Relaxed crystal structures

Ba3BP3O12 (Ibca), relaxed in r2SCAN:
{"group": "Ibca", "cell": {"a": 7.094, "b": 14.318, "c": 22.33}, "sites": [["Ba", "8d", 0.25, 0.0676, 0], ["Ba", "16f", 0.1496, 0.1133, 0.3238], ["B", "8e", 0, 0.25, 0.0833], ["P", "8d", 0.25, 0.3226, 0], ["P", "16f", 0.1624, 0.1231, 0.1597], ["O", "16f", -0.0014, 0.1645, 0.1177], ["O", "16f", 0.0516, 0.0752, 0.2095], ["O", "16f", 0.0982, 0.1175, 0.4719], ["O", "16f", 0.1714, 0.2502, 0.5463], ["O", "16f", 0.2078, 0.2002, 0.8185], ["O", "16f", 0.2284, 0.0516, 0.878]]}

SnB4O7 (Pmn21), relaxed in PBEsol:
{"group": "Pmn2_1", "cell": {"a": 10.855, "b": 4.444, "c": 4.23}, "sites": [["Sn", "2a", 0, 0.1699, 0], ["B", "4b", 0.1224, 0.6727, 0.4573], ["B", "4b", 0.2489, 0.8242, 0.9293], ["O", "2a", 0, 0.7688, 0.3476], ["O", "4b", 0.1369, 0.7288, 0.7897], ["O", "4b", 0.1428, 0.3585, 0.3787], ["O", "4b", 0.2194, 0.8704, 0.2839]]}
